Relaxed structures: Ga2SSe2

In Ga2SSe2, one Se atom in 18 was replaced by As or Te. All runs used one cell of 45 atoms, in which the atoms and the lattice relaxed.

As substituting for Se in Ga2SSe2 (Imm2), 1 in 18, relaxed in r2SCAN:
45
Lattice="0 11.3795 0.0368 -11.4833 0 0 5.7417 5.7169 8.3678" pbc="T T T"
Ga -3.828 1.816 0.02
Ga -11.42 1.75 0.069
Ga -7.719 1.75 0.069
Se -5.728 1.819 1.542
Se -1.928 1.819 1.542
S -9.569 5.696 1.507
S -5.736 5.7 1.504
S -1.92 5.7 1.504
Se -9.569 9.592 1.541
As -9.569 1.716 1.618
Se -5.744 9.575 1.559
Se -1.912 9.575 1.559
Ga -9.569 3.837 2.764
Ga -5.747 3.899 2.807
Ga -1.908 3.899 2.807
Ga -9.569 7.486 2.804
Ga -5.735 7.486 2.815
Ga -1.92 7.486 2.815
Se -7.654 3.931 4.343
Se -3.828 3.898 4.342
Se -0.002 3.931 4.343
Se -7.658 7.532 4.34
Se 0.003 7.532 4.34
S -7.649 11.425 4.287
S -3.828 11.391 4.3
S -0.007 11.425 4.287
Se -3.828 7.511 4.356
Ga -7.645 9.625 5.594
Ga -3.828 9.606 5.62
Ga -0.011 9.625 5.594
Ga -7.649 13.217 5.604
Ga -3.828 13.179 5.612
Ga -0.006 13.217 5.604
S -5.814 5.716 7.048
S -1.841 5.716 7.048
S 1.914 5.739 7.067
Se -5.745 9.57 7.136
Se -1.91 9.57 7.136
Se 1.914 9.614 7.115
Se 1.914 13.223 7.14
Se -5.743 13.188 7.153
Se -1.913 13.188 7.153
Ga -5.748 15.296 8.374
Ga -1.908 15.296 8.374
Ga 1.914 15.312 8.397

As substituting for Se in Ga2SSe2 (Imm2), 1 in 18, relaxed in PBEsol:
45
Lattice="0 11.2649 0.0361 -11.3895 0 0 5.6948 5.6592 8.2296" pbc="T T T"
Ga -3.797 1.8 0.013
Ga -11.307 1.73 0.069
Ga -7.675 1.73 0.069
S -9.491 5.627 1.418
S -5.687 5.644 1.418
S -1.906 5.644 1.418
Se -5.684 1.754 1.551
Se -1.909 1.754 1.551
Se -9.491 9.547 1.55
Se -5.698 9.532 1.57
Se -1.895 9.532 1.57
As -9.491 1.606 1.662
Ga -9.491 3.783 2.706
Ga -9.491 7.402 2.743
Ga -5.701 3.863 2.755
Ga -1.892 3.863 2.755
Ga -5.687 7.41 2.762
Ga -1.906 7.41 2.762
S -7.586 11.313 4.152
S -3.797 11.277 4.165
S -0.007 11.313 4.152
Se -7.595 3.945 4.305
Se -3.797 3.913 4.31
Se 0.001 3.945 4.305
Se -7.597 7.405 4.303
Se -3.797 7.384 4.323
Se 0.004 7.405 4.303
Ga -7.581 9.531 5.494
Ga -3.797 9.514 5.521
Ga -0.012 9.531 5.494
Ga -3.797 13.046 5.512
Ga -7.586 13.085 5.504
Ga -0.008 13.085 5.504
S -5.78 5.665 6.871
S -1.813 5.665 6.871
S 1.898 5.685 6.888
Se 1.898 9.572 7.031
Se -5.698 9.523 7.057
Se -1.895 9.523 7.057
Se -5.696 13.003 7.072
Se -1.897 13.003 7.072
Se 1.898 13.04 7.058
Ga -5.701 15.147 8.226
Ga -1.892 15.147 8.226
Ga 1.898 15.163 8.251

Te substituting for Se in Ga2SSe2 (Imm2), 1 in 18, relaxed in r2SCAN:
45
Lattice="0 11.4297 0.0227 -11.5558 0 0 5.7779 5.7314 8.3942" pbc="T T T"
Ga -3.852 1.816 0.005
Ga -3.852 9.651 0.019
Se -5.754 1.835 1.535
Se -1.95 1.835 1.535
S -9.63 5.732 1.538
S -5.781 5.723 1.512
S -1.923 5.723 1.512
Se -9.63 9.588 1.517
Se -5.782 9.607 1.545
Se -1.922 9.607 1.545
Te -9.63 1.69 1.671
Ga -5.783 3.926 2.808
Ga -1.921 3.926 2.808
Ga -5.777 7.518 2.81
Ga -1.927 7.518 2.81
Ga 1.926 7.532 2.817
Ga 1.926 3.988 2.895
Se -3.852 3.884 4.335
Se -3.852 7.543 4.342
Se -7.704 7.574 4.342
Se 0 7.574 4.342
S -3.852 11.428 4.316
S -7.689 11.464 4.322
S -0.015 11.464 4.322
Se -7.672 3.936 4.389
Se -0.032 3.936 4.389
Ga -3.852 9.63 5.61
Ga -7.701 9.661 5.607
Ga -0.002 9.661 5.607
Ga -3.852 13.222 5.616
Ga -0.005 13.253 5.632
Ga 3.857 13.253 5.632
S -5.818 5.701 7.054
S -1.886 5.701 7.054
S 1.926 5.752 7.097
Se -5.782 9.601 7.137
Se -1.921 9.601 7.137
Se 1.926 9.635 7.132
Se -5.774 13.246 7.158
Se -1.93 13.246 7.158
Se 1.926 13.286 7.157
Ga -1.867 7.492 8.361
Ga 5.719 7.492 8.361
Ga -5.788 15.348 8.39
Ga -1.916 15.348 8.39

Te substituting for Se in Ga2SSe2 (Imm2), 1 in 18, relaxed in PBEsol:
45
Lattice="0 11.3185 0.0216 -11.475 0 0 5.7375 5.6751 8.2548" pbc="T T T"
S -9.562 5.671 1.449
S -5.74 5.668 1.425
S -1.91 5.668 1.425
Se -5.714 1.767 1.545
Se -1.935 1.767 1.545
Se -9.562 9.54 1.527
Se -5.741 9.564 1.555
Se -1.909 9.564 1.555
Te -9.562 1.62 1.687
Ga -5.743 3.889 2.755
Ga -1.907 3.889 2.755
Ga 1.912 3.948 2.84
Ga -5.736 7.443 2.757
Ga -1.914 7.443 2.757
Ga 1.912 7.449 2.764
S -3.825 11.316 4.183
S -7.633 11.354 4.187
S -0.017 11.354 4.187
Se -3.825 3.897 4.299
Se -7.649 7.449 4.307
Se -3.825 7.419 4.306
Se -0.001 7.449 4.307
Se -7.618 3.949 4.352
Se -0.032 3.949 4.352
Ga -3.825 9.538 5.512
Ga -7.647 9.57 5.508
Ga -0.003 9.57 5.508
Ga -3.825 13.091 5.515
Ga -0.006 13.124 5.531
Ga 3.831 13.124 5.531
S -5.776 5.645 6.877
S -1.874 5.645 6.877
S 1.912 5.697 6.917
Se 1.912 9.594 7.05
Se -5.741 9.557 7.057
Se -1.909 9.557 7.057
Se -5.733 13.067 7.074
Se -1.917 13.067 7.074
Se 1.912 13.107 7.073
Ga -1.859 7.416 8.219
Ga 5.684 7.416 8.219
Ga -5.748 15.201 8.244
Ga -1.902 15.201 8.244
Ga 1.912 7.473 8.253
Ga 1.912 15.236 8.266
